Relaxed structures from a DFT study of N on S's site in free-standing monolayer WSSe (Janus 2H)

They can include metastable forms and reference structures, such as a clean host or a free molecule. Learned potentials proposed many of the starting structures, and made any amorphous part.

A slab (NS35Se36W36, charge +2, net moment 3 μB), relaxed in r2SCAN+rVV10:
108
Lattice="19.4011 0 0 -9.7005 16.8018 0 0 0 19" pbc="T T F"
Se 0 1.867 7.762
Se 3.239 1.872 7.97
Se 6.473 1.865 7.99
Se 9.702 1.869 8.003
Se 12.93 1.865 7.992
Se 16.162 1.872 7.97
Se -1.623 4.67 7.97
Se 1.624 4.67 7.971
Se 4.853 4.669 7.995
Se 8.085 4.669 8.004
Se 11.318 4.669 8.004
Se 14.549 4.669 7.996
Se -3.234 7.472 7.993
Se 0.001 7.473 7.981
Se 3.235 7.473 7.992
Se 6.469 7.467 8.004
Se 9.701 7.468 8.011
Se 12.933 7.467 8.005
Se -4.852 10.266 8.005
Se -1.617 10.269 7.996
Se 1.618 10.27 7.996
Se 4.853 10.266 8.004
Se 8.086 10.266 8.005
Se 11.316 10.267 8.005
Se -6.463 13.064 7.992
Se -3.232 13.066 7.995
Se 0.001 13.068 7.997
Se 3.233 13.066 7.996
Se 6.464 13.064 7.992
Se 9.701 13.065 7.996
Se -8.085 15.861 7.97
Se -4.845 15.865 7.98
Se -1.614 15.868 7.994
Se 1.615 15.868 7.995
Se 4.846 15.865 7.981
Se 8.085 15.86 7.97
W 0 0.109 9.618
W -1.523 2.746 9.618
W 1.522 2.745 9.619
W 3.228 0.003 9.667
W 6.462 0 9.689
W 12.94 -0.001 9.69
W 16.174 0.003 9.668
W 4.852 2.795 9.684
W 8.079 2.801 9.699
W 11.324 2.802 9.7
W 14.551 2.796 9.685
W -3.228 5.603 9.686
W 0 5.594 9.668
W 3.23 5.604 9.685
W 6.463 5.598 9.702
W 9.701 5.597 9.706
W 12.94 5.597 9.702
W -4.849 8.395 9.702
W -1.612 8.396 9.691
W 1.614 8.397 9.691
W 4.849 8.395 9.701
W 8.081 8.402 9.707
W 11.321 8.403 9.707
W -6.47 11.205 9.701
W -3.23 11.203 9.698
W 0 11.199 9.696
W 3.232 11.202 9.699
W 6.472 11.206 9.701
W 9.701 11.207 9.703
W -8.079 14.004 9.685
W -4.852 14.007 9.69
W -1.618 14.002 9.695
W 1.619 14.003 9.695
W 4.852 14.007 9.691
W 8.08 14.003 9.686
W 0 16.8 9.697
N 0 1.867 10.579
S 3.174 1.873 11.181
S 6.456 1.861 11.227
S 9.701 1.865 11.23
S 12.947 1.861 11.227
S 16.229 1.873 11.182
S -1.591 4.611 11.183
S 1.593 4.612 11.182
S 4.835 4.657 11.222
S 8.08 4.664 11.237
S 11.322 4.664 11.237
S 14.567 4.658 11.223
S -3.222 7.459 11.228
S 0.001 7.451 11.217
S 3.224 7.46 11.228
S 6.463 7.465 11.238
S 9.701 7.467 11.238
S 12.939 7.465 11.238
S -4.848 10.269 11.231
S -1.615 10.263 11.229
S 1.616 10.263 11.228
S 4.85 10.268 11.231
S 8.084 10.272 11.238
S 11.318 10.273 11.238
S -6.468 13.081 11.228
S -3.236 13.072 11.228
S 0.001 13.068 11.227
S 3.237 13.072 11.228
S 6.469 13.081 11.228
S 9.701 13.087 11.223
S -8.119 15.918 11.182
S -4.864 15.877 11.216
S -1.621 15.869 11.227
S 1.622 15.87 11.228
S 4.865 15.877 11.217
S 8.12 15.917 11.182

A slab (NS35Se36W36, charge +2, net moment 1 μB), relaxed in r2SCAN+rVV10:
108
Lattice="19.4011 0 0 -9.7005 16.8018 0 0 0 19" pbc="T T F"
Se 0 1.867 7.766
Se 3.245 1.866 7.978
Se 6.474 1.862 7.992
Se 9.701 1.871 7.996
Se 12.929 1.863 7.992
Se 16.158 1.866 7.977
Se -1.62 4.674 7.976
Se 1.621 4.674 7.976
Se 4.851 4.669 7.999
Se 8.086 4.667 8.002
Se 11.316 4.667 8.002
Se 14.55 4.669 7.999
Se -3.237 7.473 7.993
Se 0 7.482 7.981
Se 3.238 7.474 7.993
Se 6.467 7.465 8.001
Se 9.701 7.469 8.006
Se 12.935 7.465 8.001
Se -4.852 10.268 7.998
Se -1.615 10.271 7.989
Se 1.616 10.271 7.989
Se 4.853 10.268 7.998
Se 8.088 10.265 8.002
Se 11.314 10.265 8.002
Se -6.46 13.062 7.995
Se -3.232 13.063 7.989
Se 0 13.069 7.989
Se 3.233 13.063 7.989
Se 6.461 13.062 7.995
Se 9.701 13.069 7.998
Se -8.081 15.86 7.977
Se -4.838 15.863 7.977
Se -1.61 15.865 7.99
Se 1.611 15.865 7.99
Se 4.838 15.863 7.977
Se 8.081 15.86 7.976
W 0 0.099 9.628
W -1.533 2.751 9.628
W 1.533 2.751 9.629
W 9.701 0.004 9.693
W 4.851 2.793 9.688
W 8.08 2.796 9.697
W 11.322 2.796 9.697
W 14.552 2.794 9.687
W -3.221 5.6 9.688
W 0 5.606 9.672
W 3.222 5.601 9.688
W 6.465 5.596 9.701
W 9.701 5.602 9.704
W 12.936 5.596 9.7
W -4.849 8.403 9.698
W -1.618 8.402 9.688
W 1.619 8.402 9.688
W 4.85 8.403 9.698
W 8.078 8.399 9.704
W 11.323 8.399 9.704
W -3.228 11.199 9.693
W 0 11.206 9.69
W 3.229 11.199 9.693
W 6.472 11.198 9.698
W 9.701 11.212 9.701
W 12.93 11.198 9.698
W -8.077 14.007 9.688
W -4.845 14.008 9.688
W -1.62 13.997 9.69
W 1.621 13.997 9.69
W 4.846 14.008 9.688
W 8.077 14.008 9.688
W -6.463 16.795 9.671
W -3.231 16.796 9.688
W 3.231 16.796 9.687
W 6.464 16.795 9.671
N 0 1.871 10.539
S 3.188 1.864 11.176
S 6.46 1.856 11.221
S 9.701 1.867 11.228
S 12.943 1.857 11.221
S 16.214 1.864 11.177
S -1.588 4.623 11.18
S 1.589 4.623 11.179
S 4.836 4.661 11.219
S 8.084 4.661 11.232
S 11.318 4.661 11.232
S 14.565 4.661 11.219
S -3.227 7.464 11.22
S 0 7.468 11.213
S 3.228 7.465 11.221
S 6.461 7.464 11.233
S 9.701 7.47 11.234
S 12.942 7.464 11.233
S -4.847 10.272 11.227
S -1.611 10.267 11.223
S 1.612 10.267 11.223
S 4.848 10.272 11.227
S 8.087 10.27 11.233
S 11.315 10.269 11.233
S -6.461 13.076 11.219
S -3.234 13.067 11.223
S 0 13.071 11.222
S 3.235 13.067 11.223
S 6.462 13.076 11.219
S 9.701 13.088 11.22
S -8.11 15.912 11.179
S -4.852 15.872 11.216
S -1.613 15.864 11.221
S 1.615 15.864 11.221
S 4.852 15.872 11.215
S 8.11 15.912 11.179

A slab (NS35Se36W36, charge +1), relaxed in r2SCAN+rVV10:
108
Lattice="19.4011 0 0 -9.7005 16.8018 0 0 0 19" pbc="T T F"
Se 0.001 1.866 7.767
Se 3.244 1.866 7.978
Se 6.476 1.864 7.994
Se 9.701 1.868 7.997
Se 12.927 1.864 7.994
Se 16.159 1.867 7.977
Se -1.621 4.675 7.977
Se 1.623 4.675 7.978
Se 4.852 4.667 8
Se 8.085 4.668 8.003
Se 11.317 4.668 8.003
Se 14.549 4.668 7.999
Se -3.235 7.474 7.994
Se 0 7.482 7.979
Se 3.236 7.475 7.994
Se 6.47 7.466 8.003
Se 9.701 7.467 8.007
Se 12.932 7.466 8.003
Se -4.852 10.266 7.997
Se -1.618 10.272 7.99
Se 1.618 10.272 7.99
Se 4.853 10.266 7.997
Se 8.086 10.266 8.003
Se 11.316 10.265 8.003
Se -6.461 13.062 7.994
Se -3.229 13.064 7.99
Se 0 13.067 7.989
Se 3.23 13.064 7.99
Se 6.462 13.062 7.994
Se 9.701 13.066 8
Se -8.079 15.859 7.978
Se -4.837 15.86 7.979
Se -1.612 15.866 7.99
Se 1.612 15.866 7.99
Se 4.838 15.86 7.978
Se 8.08 15.859 7.978
W 0 0.096 9.629
W -1.533 2.752 9.628
W 1.534 2.751 9.629
W 9.701 -0.001 9.692
W 4.848 2.791 9.688
W 8.085 2.799 9.698
W 11.318 2.799 9.698
W 14.554 2.792 9.687
W -3.225 5.601 9.687
W 0 5.607 9.67
W 3.226 5.602 9.688
W 6.463 5.597 9.701
W 9.701 5.599 9.704
W 12.939 5.597 9.701
W -4.849 8.4 9.698
W -1.613 8.403 9.688
W 1.614 8.403 9.688
W 4.85 8.401 9.697
W 8.083 8.401 9.704
W 11.319 8.401 9.704
W -6.466 11.2 9.698
W -3.233 11.201 9.692
W 0 11.202 9.689
W 3.234 11.201 9.692
W 6.467 11.201 9.697
W 9.701 11.206 9.701
W -8.078 14.007 9.688
W -4.846 14.002 9.688
W -1.615 14 9.689
W 1.616 14 9.689
W 4.847 14.002 9.687
W 8.079 14.007 9.688
W -6.461 16.798 9.671
W -3.232 16.797 9.688
W 3.233 16.797 9.687
W 6.461 16.798 9.67
N 0 1.866 10.536
S 3.185 1.864 11.176
S 6.463 1.858 11.218
S 9.701 1.863 11.226
S 12.94 1.859 11.218
S 16.217 1.864 11.176
S -1.59 4.625 11.177
S 1.591 4.625 11.176
S 4.837 4.658 11.218
S 8.081 4.663 11.231
S 11.321 4.663 11.231
S 14.565 4.659 11.217
S -3.224 7.465 11.218
S 0 7.465 11.213
S 3.225 7.466 11.218
S 6.463 7.466 11.231
S 9.701 7.467 11.233
S 12.939 7.466 11.231
S -4.847 10.268 11.226
S -1.614 10.269 11.22
S 1.615 10.269 11.22
S 4.848 10.269 11.226
S 8.083 10.271 11.231
S 11.319 10.271 11.231
S -6.463 13.076 11.218
S -3.231 13.068 11.22
S 0.001 13.067 11.22
S 3.232 13.068 11.22
S 6.463 13.076 11.218
S 9.701 13.083 11.218
S -8.106 15.911 11.177
S -4.851 15.868 11.213
S -1.616 15.865 11.22
S 1.617 15.865 11.22
S 4.852 15.869 11.212
S 8.107 15.911 11.176

A slab (NS35Se36W36, net moment 1 μB), relaxed in r2SCAN+rVV10:
108
Lattice="19.4011 0 0 -9.7005 16.8018 0 0 0 19" pbc="T T F"
Se 0.001 1.866 7.763
Se 3.24 1.87 7.965
Se 6.471 1.866 7.995
Se 9.701 1.868 8.003
Se 12.931 1.866 7.994
Se 16.162 1.87 7.964
Se -1.622 4.67 7.964
Se 1.624 4.67 7.965
Se 4.855 4.669 7.994
Se 8.085 4.668 8.007
Se 11.316 4.668 8.007
Se 14.547 4.669 7.994
Se -3.235 7.47 7.994
Se 0 7.475 7.98
Se 3.236 7.47 7.994
Se 6.469 7.467 8.007
Se 9.701 7.467 8.011
Se 12.933 7.468 8.007
Se -4.851 10.266 8.004
Se -1.617 10.27 7.998
Se 1.618 10.27 7.997
Se 4.852 10.266 8.003
Se 8.085 10.266 8.007
Se 11.318 10.266 8.007
Se -6.465 13.065 7.995
Se -3.232 13.066 7.998
Se 0 13.068 7.998
Se 3.232 13.065 7.997
Se 6.466 13.065 7.994
Se 9.701 13.063 7.994
Se -8.084 15.861 7.965
Se -4.843 15.864 7.981
Se -1.614 15.868 7.998
Se 1.615 15.867 7.997
Se 4.843 15.864 7.98
Se 8.085 15.861 7.965
W 0 0.099 9.614
W 1.531 2.75 9.614
W -1.53 2.75 9.613
W 3.229 0.002 9.663
W 6.463 -0.001 9.69
W 9.701 0 9.698
W 12.939 -0.001 9.69
W 16.173 0.002 9.662
W 4.842 2.798 9.682
W 8.081 2.798 9.701
W 11.321 2.798 9.7
W 14.56 2.798 9.681
W -3.227 5.593 9.681
W 0 5.594 9.662
W 3.228 5.594 9.682
W 6.463 5.598 9.701
W 9.701 5.599 9.707
W 12.939 5.598 9.701
W -4.847 8.398 9.7
W -1.613 8.396 9.69
W 1.614 8.396 9.69
W 4.848 8.398 9.7
W 8.083 8.401 9.707
W 11.319 8.401 9.707
W -6.467 11.204 9.701
W -3.233 11.2 9.698
W 0 11.2 9.696
W 3.234 11.2 9.698
W 6.468 11.205 9.7
W 9.701 11.205 9.701
W -8.086 14.01 9.682
W -4.852 14.005 9.69
W -1.617 14.001 9.696
W 1.618 14.001 9.696
W 4.853 14.005 9.69
W 8.087 14.01 9.682
N 0 1.866 10.562
S 3.172 1.87 11.177
S 6.452 1.863 11.221
S 9.701 1.865 11.23
S 12.951 1.863 11.22
S 16.23 1.869 11.176
S -1.588 4.611 11.177
S 1.589 4.612 11.176
S 4.835 4.658 11.218
S 8.079 4.663 11.233
S 11.323 4.663 11.233
S 14.567 4.657 11.218
S 0 7.449 11.211
S -3.222 7.454 11.22
S 3.223 7.455 11.221
S 6.462 7.465 11.233
S 9.701 7.467 11.237
S 12.94 7.464 11.233
S -4.848 10.268 11.23
S -1.615 10.262 11.224
S 1.616 10.262 11.224
S 4.849 10.268 11.229
S 8.084 10.273 11.233
S 11.318 10.273 11.233
S -6.472 13.083 11.221
S -3.236 13.071 11.224
S 0.001 13.067 11.226
S 3.237 13.071 11.224
S 6.473 13.083 11.221
S 9.701 13.086 11.218
S -8.117 15.92 11.177
S -4.865 15.877 11.212
S -1.621 15.869 11.224
S 1.622 15.869 11.224
S 4.866 15.877 11.211
S 8.117 15.92 11.177

A slab (NS35Se36W36, charge +1), relaxed in HSE06:
108
Lattice="19.3317 0 0 -9.6658 16.7417 0 0 0 19" pbc="T T F"
Se 0 1.86 7.776
Se 3.233 1.858 7.981
Se 6.452 1.858 7.993
Se 9.666 1.863 7.995
Se 12.88 1.858 7.993
Se 16.099 1.858 7.979
Se -1.615 4.661 7.979
Se 1.615 4.661 7.98
Se 4.833 4.65 7.998
Se 8.055 4.652 8.002
Se 11.277 4.652 8.002
Se 14.498 4.651 7.998
Se -3.224 7.449 7.993
Se 3.225 7.449 7.993
Se 6.446 7.44 8.002
Se 9.666 7.441 8.005
Se 12.886 7.44 8.002
Se 0 7.458 7.978
Se -4.835 10.229 7.996
Se -1.612 10.236 7.988
Se 1.612 10.236 7.988
Se 4.835 10.23 7.995
Se 8.057 10.23 8.001
Se 11.275 10.23 8.002
Se -6.438 13.015 7.993
Se -3.218 13.017 7.988
Se 0 13.021 7.987
Se 3.218 13.017 7.988
Se 6.438 13.015 7.993
Se 9.666 13.021 7.998
Se -8.048 15.803 7.98
Se -4.818 15.803 7.978
Se -1.606 15.81 7.988
Se 1.606 15.81 7.988
Se 4.818 15.803 7.977
Se 8.048 15.803 7.98
W 0 0.094 9.629
W -1.53 2.744 9.627
W 1.53 2.743 9.629
W 9.666 0 9.686
W 4.831 2.782 9.683
W 8.055 2.79 9.692
W 11.277 2.79 9.692
W 14.502 2.782 9.683
W -3.214 5.582 9.683
W 0 5.592 9.667
W 3.214 5.583 9.683
W 6.439 5.578 9.695
W 9.666 5.58 9.698
W 12.893 5.578 9.695
W -4.832 8.371 9.692
W -1.608 8.375 9.682
W 1.608 8.375 9.682
W 4.833 8.371 9.692
W 8.054 8.371 9.698
W 11.278 8.371 9.698
W -6.443 11.161 9.692
W -3.222 11.161 9.686
W 0 11.163 9.683
W 3.222 11.161 9.686
W 6.443 11.161 9.691
W 9.666 11.167 9.695
W -8.049 13.957 9.683
W -4.828 13.951 9.682
W -1.609 13.95 9.683
W 1.609 13.95 9.683
W 4.828 13.952 9.682
W 8.049 13.957 9.683
W -6.434 16.736 9.668
W -3.219 16.737 9.682
W 3.22 16.737 9.682
W 6.434 16.736 9.667
N 0 1.86 10.524
S 3.18 1.855 11.17
S 6.441 1.852 11.21
S 9.666 1.857 11.217
S 12.892 1.852 11.21
S 16.153 1.855 11.17
S -1.585 4.615 11.17
S 1.585 4.617 11.17
S 4.819 4.643 11.211
S 8.052 4.648 11.221
S 11.28 4.648 11.221
S 14.512 4.642 11.21
S -3.213 7.441 11.21
S 0 7.444 11.205
S 3.213 7.442 11.21
S 6.44 7.44 11.221
S 9.666 7.441 11.224
S 12.892 7.44 11.221
S -4.83 10.232 11.217
S -1.609 10.233 11.211
S 1.609 10.233 11.211
S 4.831 10.233 11.217
S 8.054 10.235 11.221
S 11.278 10.235 11.221
S -6.439 13.028 11.21
S -3.219 13.022 11.211
S 0 13.021 11.211
S 3.219 13.022 11.21
S 6.439 13.028 11.21
S 9.666 13.037 11.211
S -4.83 15.81 11.206
S -1.61 15.809 11.211
S 1.61 15.809 11.211
S 4.83 15.81 11.205
S -8.072 15.851 11.17
S 8.071 15.851 11.169

A slab (NS35Se36W36, net moment 1 μB), relaxed in HSE06:
108
Lattice="19.3317 0 0 -9.6658 16.7417 0 0 0 19" pbc="T T F"
Se 0.001 1.86 7.772
Se 3.228 1.864 7.966
Se 6.447 1.86 7.994
Se 9.666 1.862 8.003
Se 12.885 1.86 7.994
Se 16.104 1.862 7.964
Se -1.616 4.654 7.964
Se 1.617 4.654 7.966
Se 4.837 4.653 7.993
Se 8.057 4.651 8.006
Se 11.276 4.651 8.006
Se 14.495 4.652 7.993
Se -3.223 7.443 7.994
Se 3.224 7.444 7.994
Se 6.446 7.441 8.006
Se 9.666 7.441 8.01
Se 12.887 7.441 8.006
Se 0 7.45 7.98
Se -4.834 10.23 8.003
Se -1.612 10.233 7.997
Se 1.612 10.234 7.997
Se 4.835 10.23 8.003
Se 8.055 10.229 8.006
Se 11.277 10.23 8.006
Se -6.442 13.018 7.994
Se -3.22 13.019 7.997
Se 0 13.021 7.998
Se 3.22 13.019 7.998
Se 6.442 13.018 7.994
Se 9.666 13.017 7.993
Se -8.054 15.805 7.965
Se -4.825 15.807 7.98
Se -1.608 15.811 7.998
Se 1.608 15.811 7.997
Se 4.825 15.806 7.98
Se 8.055 15.804 7.965
W 0 0.094 9.61
W -1.53 2.743 9.609
W 1.528 2.743 9.612
W 3.219 0.002 9.658
W 6.439 -0.001 9.685
W 9.666 0 9.693
W 12.892 -0.001 9.685
W 16.113 0.002 9.658
W 4.824 2.789 9.677
W 8.052 2.789 9.695
W 11.281 2.789 9.695
W 14.509 2.788 9.676
W -3.215 5.572 9.676
W 0 5.577 9.658
W 3.217 5.574 9.676
W 6.44 5.578 9.696
W 9.666 5.579 9.701
W 12.893 5.578 9.696
W -4.829 8.369 9.695
W -1.608 8.367 9.685
W 1.609 8.368 9.685
W 4.83 8.369 9.695
W 8.055 8.371 9.701
W 11.278 8.371 9.702
W -6.444 11.165 9.695
W -3.222 11.161 9.693
W 0 11.161 9.691
W 3.223 11.161 9.693
W 6.444 11.164 9.695
W 9.666 11.166 9.696
W -8.058 13.96 9.676
W -4.834 13.955 9.685
W -1.611 13.951 9.691
W 1.611 13.952 9.691
W 4.835 13.955 9.685
W 8.058 13.959 9.677
N 0.001 1.86 10.553
S 3.164 1.862 11.17
S 6.428 1.857 11.212
S 9.666 1.859 11.221
S 12.904 1.857 11.212
S 16.17 1.861 11.17
S -1.583 4.598 11.17
S 1.584 4.6 11.17
S 4.818 4.642 11.21
S 8.05 4.647 11.224
S 11.282 4.647 11.224
S 14.515 4.641 11.21
S -3.211 7.428 11.212
S 0 7.425 11.203
S 3.212 7.429 11.212
S 6.439 7.438 11.224
S 9.666 7.441 11.228
S 12.894 7.438 11.224
S -4.832 10.232 11.221
S -1.61 10.226 11.216
S 1.61 10.226 11.216
S 4.832 10.232 11.221
S 8.055 10.237 11.224
S 11.277 10.237 11.224
S -6.449 13.036 11.212
S -3.225 13.025 11.216
S 0 13.021 11.218
S 3.226 13.025 11.216
S 6.449 13.036 11.212
S 9.666 13.039 11.21
S -4.847 15.82 11.203
S -1.616 15.813 11.216
S 1.616 15.813 11.216
S 4.847 15.82 11.203
S -8.085 15.861 11.169
S 8.086 15.861 11.169

A slab (NS35Se36W36, charge -1), relaxed in r2SCAN+rVV10:
108
Lattice="19.4011 0 0 -9.7005 16.8018 0 0 0 19" pbc="T T F"
Se 0 1.866 7.755
Se 3.232 1.877 7.966
Se 6.466 1.867 8.003
Se 9.701 1.867 8.016
Se 12.936 1.867 8.002
Se 16.169 1.877 7.965
Se -1.624 4.66 7.965
Se 1.626 4.659 7.966
Se 4.859 4.672 7.997
Se 8.086 4.666 8.016
Se 11.316 4.666 8.016
Se 14.543 4.672 7.997
Se -3.233 7.466 8.003
Se 0.001 7.465 7.991
Se 3.234 7.465 8.003
Se 6.469 7.469 8.016
Se 9.701 7.467 8.021
Se 12.934 7.469 8.016
Se -4.85 10.267 8.016
Se -1.617 10.267 8.012
Se 1.618 10.267 8.012
Se 4.851 10.267 8.015
Se 8.083 10.266 8.016
Se 11.319 10.266 8.016
Se -6.468 13.069 8.003
Se -3.234 13.068 8.012
Se 0 13.068 8.014
Se 3.235 13.068 8.012
Se 6.469 13.068 8.003
Se 9.701 13.058 7.997
Se -8.093 15.864 7.966
Se -4.851 15.869 7.992
Se -1.617 15.869 8.012
Se 1.617 15.869 8.012
Se 4.852 15.869 7.991
Se 8.094 15.864 7.965
W 0 0.117 9.612
W -1.515 2.741 9.611
W 1.515 2.741 9.613
W 3.217 0.009 9.667
W 6.457 0.002 9.701
W 9.701 0 9.71
W 12.945 0.002 9.7
W 16.185 0.009 9.666
W 4.84 2.806 9.686
W 8.078 2.796 9.71
W 11.324 2.797 9.71
W 14.563 2.806 9.685
W 0.001 5.58 9.666
W 3.234 5.587 9.686
W 6.465 5.599 9.708
W 9.701 5.598 9.716
W 12.937 5.599 9.708
W 16.168 5.587 9.685
W -4.844 8.397 9.71
W -1.613 8.39 9.7
W 1.614 8.39 9.7
W 4.845 8.397 9.71
W 8.083 8.401 9.716
W 11.319 8.401 9.716
W -6.467 11.208 9.71
W -3.233 11.201 9.71
W 0 11.199 9.709
W 3.234 11.201 9.71
W 6.468 11.208 9.71
W 9.701 11.204 9.708
W -4.857 14.009 9.701
W -1.618 14.002 9.71
W 1.619 14.002 9.709
W 4.858 14.009 9.7
W 8.095 14.008 9.686
W 11.307 14.008 9.686
N -0.001 1.866 10.608
S 3.158 1.88 11.185
S 6.444 1.867 11.231
S 9.701 1.866 11.239
S 12.959 1.867 11.23
S 16.244 1.879 11.184
S -1.589 4.594 11.184
S 1.591 4.595 11.185
S 4.837 4.659 11.225
S 8.079 4.663 11.241
S 11.323 4.662 11.241
S 14.566 4.658 11.224
S -3.221 7.446 11.23
S 0.001 7.434 11.218
S 3.222 7.446 11.231
S 6.461 7.465 11.241
S 9.701 7.467 11.245
S 12.941 7.464 11.241
S -4.849 10.268 11.239
S -1.615 10.257 11.235
S 1.616 10.258 11.235
S 4.85 10.268 11.239
S 8.083 10.274 11.241
S 11.319 10.274 11.241
S -6.479 13.088 11.231
S -3.241 13.074 11.235
S 0.001 13.068 11.238
S 3.242 13.074 11.235
S 6.48 13.088 11.23
S 9.701 13.084 11.225
S -8.133 15.927 11.185
S -4.878 15.885 11.219
S -1.625 15.872 11.235
S 1.626 15.872 11.235
S 4.879 15.884 11.218
S 8.133 15.927 11.184

A slab (NS35Se36W36, charge -1), relaxed in HSE06:
108
Lattice="19.3317 0 0 -9.6658 16.7417 0 0 0 19" pbc="T T F"
Se 0 1.86 7.76
Se 3.22 1.871 7.967
Se 6.443 1.861 8.005
Se 9.666 1.86 8.019
Se 12.89 1.861 8.007
Se 16.111 1.87 7.967
Se -1.619 4.645 7.967
Se 1.619 4.644 7.967
Se 4.843 4.656 7.999
Se 8.058 4.65 8.019
Se 11.275 4.65 8.019
Se 14.49 4.655 8
Se -3.222 7.439 8.006
Se 0 7.44 7.994
Se 3.222 7.439 8.006
Se 6.445 7.443 8.019
Se 9.666 7.441 8.024
Se 12.887 7.443 8.019
Se -4.833 10.231 8.019
Se -1.611 10.231 8.016
Se 1.612 10.231 8.016
Se 4.834 10.231 8.019
Se 8.054 10.229 8.019
Se 11.279 10.229 8.019
Se -6.445 13.022 8.005
Se -3.222 13.021 8.016
Se 0 13.021 8.018
Se 3.223 13.021 8.016
Se 6.446 13.022 8.006
Se 9.666 13.01 7.999
Se -8.065 15.808 7.967
Se -4.834 15.812 7.993
Se -1.611 15.812 8.016
Se 1.612 15.812 8.016
Se 4.834 15.812 7.995
Se 8.064 15.808 7.968
W 0 0.116 9.609
W -1.511 2.733 9.608
W 1.51 2.732 9.61
W 3.205 0.009 9.663
W 6.433 0.002 9.698
W 9.666 0 9.71
W 12.899 0.002 9.7
W 16.126 0.009 9.665
W 4.822 2.798 9.682
W 8.049 2.787 9.708
W 11.283 2.787 9.709
W 14.511 2.797 9.684
W 0 5.562 9.664
W 3.224 5.567 9.683
W 6.442 5.579 9.706
W 9.666 5.579 9.715
W 12.89 5.579 9.707
W 16.11 5.567 9.684
W -4.827 8.367 9.709
W -1.607 8.361 9.699
W 1.608 8.36 9.699
W 4.828 8.367 9.709
W 8.054 8.372 9.715
W 11.279 8.371 9.715
W -6.444 11.168 9.708
W -3.222 11.161 9.709
W 0 11.159 9.709
W 3.223 11.161 9.71
W 6.445 11.168 9.709
W 9.666 11.163 9.706
W -4.84 13.96 9.698
W -1.613 13.953 9.709
W 1.613 13.952 9.709
W 4.841 13.959 9.7
W 8.068 13.957 9.683
W 11.265 13.957 9.683
N 0.001 1.861 10.598
S 3.147 1.873 11.177
S 6.419 1.861 11.224
S 9.666 1.86 11.234
S 12.913 1.862 11.226
S 16.186 1.873 11.179
S -1.584 4.579 11.179
S 1.585 4.578 11.178
S 4.82 4.642 11.219
S 8.05 4.646 11.236
S 11.282 4.646 11.236
S 14.513 4.643 11.22
S -3.211 7.419 11.225
S 0 7.407 11.213
S 3.211 7.418 11.225
S 6.438 7.438 11.236
S 9.666 7.441 11.24
S 12.894 7.438 11.236
S -4.833 10.231 11.234
S -1.61 10.221 11.231
S 1.61 10.221 11.231
S 4.833 10.231 11.235
S 8.055 10.237 11.236
S 11.278 10.238 11.236
S -6.457 13.042 11.224
S -3.23 13.028 11.23
S 0 13.021 11.234
S 3.231 13.027 11.231
S 6.458 13.042 11.225
S 9.666 13.037 11.219
S -4.863 15.829 11.212
S -1.621 15.816 11.23
S 1.62 15.816 11.231
S 4.862 15.828 11.214
S -8.104 15.87 11.178
S 8.105 15.87 11.178

A slab (NS35Se36W36, charge -2, net moment 1 μB), relaxed in r2SCAN+rVV10:
108
Lattice="19.4011 0 0 -9.7005 16.8018 0 0 0 19" pbc="T T F"
Se 0 1.867 7.75
Se 3.235 1.878 7.965
Se 6.467 1.868 8.005
Se 9.701 1.868 8.024
Se 12.935 1.868 8.006
Se 16.167 1.878 7.965
Se -1.625 4.661 7.967
Se 1.627 4.662 7.967
Se 4.86 4.673 8.002
Se 8.087 4.668 8.023
Se 11.315 4.668 8.023
Se 14.542 4.673 8.002
Se -3.233 7.466 8.005
Se 0 7.467 7.997
Se 3.234 7.467 8.005
Se 6.468 7.47 8.024
Se 9.701 7.468 8.027
Se 12.934 7.47 8.024
Se -4.85 10.267 8.023
Se -1.616 10.268 8.019
Se 1.617 10.268 8.018
Se 4.851 10.267 8.023
Se 8.082 10.266 8.025
Se 11.32 10.266 8.025
Se -6.468 13.069 8.006
Se -3.234 13.068 8.019
Se 0 13.068 8.019
Se 3.235 13.068 8.019
Se 6.469 13.069 8.006
Se 9.701 13.058 8.003
Se -8.094 15.864 7.967
Se -4.851 15.869 7.996
Se -1.617 15.869 8.019
Se 1.618 15.869 8.019
Se 4.851 15.869 7.995
Se 8.094 15.863 7.966
W -0.001 0.12 9.608
W -1.513 2.739 9.608
W 1.513 2.739 9.609
W 3.216 0.012 9.666
W 6.456 0.006 9.704
W 9.7 -0.001 9.714
W 12.947 0.005 9.703
W 16.185 0.011 9.666
W 4.842 2.805 9.686
W 8.073 2.798 9.714
W 11.328 2.797 9.715
W 14.561 2.805 9.686
W 0.001 5.578 9.665
W 3.234 5.591 9.687
W 6.465 5.598 9.713
W 9.701 5.602 9.72
W 12.937 5.598 9.713
W 16.169 5.591 9.688
W -4.84 8.396 9.713
W -1.617 8.389 9.704
W 1.618 8.389 9.704
W 4.842 8.394 9.713
W 8.085 8.4 9.721
W 11.317 8.4 9.722
W -6.465 11.213 9.715
W -3.233 11.2 9.716
W 0.001 11.202 9.713
W 3.233 11.2 9.715
W 6.467 11.212 9.715
W 9.701 11.205 9.712
W -4.861 14.009 9.703
W -1.616 14.002 9.714
W 1.617 14.001 9.715
W 4.862 14.01 9.702
W 8.093 14.01 9.688
W 11.31 14.009 9.689
N 0 1.868 10.605
S 3.157 1.882 11.18
S 6.441 1.868 11.232
S 9.7 1.867 11.239
S 12.962 1.868 11.232
S 16.245 1.882 11.18
S -1.589 4.592 11.181
S 1.591 4.593 11.18
S 4.834 4.657 11.224
S 8.079 4.663 11.243
S 11.323 4.664 11.243
S 14.567 4.657 11.224
S -3.221 7.445 11.233
S 0 7.431 11.216
S 3.223 7.445 11.233
S 6.46 7.465 11.242
S 9.701 7.467 11.25
S 12.943 7.465 11.242
S -4.85 10.267 11.241
S -1.614 10.257 11.236
S 1.615 10.257 11.236
S 4.85 10.267 11.24
S 8.084 10.275 11.242
S 11.319 10.276 11.242
S -6.479 13.091 11.233
S -3.243 13.076 11.235
S 0 13.068 11.242
S 3.244 13.075 11.235
S 6.481 13.091 11.232
S 9.701 13.086 11.224
S -8.135 15.93 11.181
S -4.881 15.886 11.217
S -1.626 15.873 11.236
S 1.628 15.874 11.235
S 4.881 15.886 11.217
S 8.135 15.929 11.181
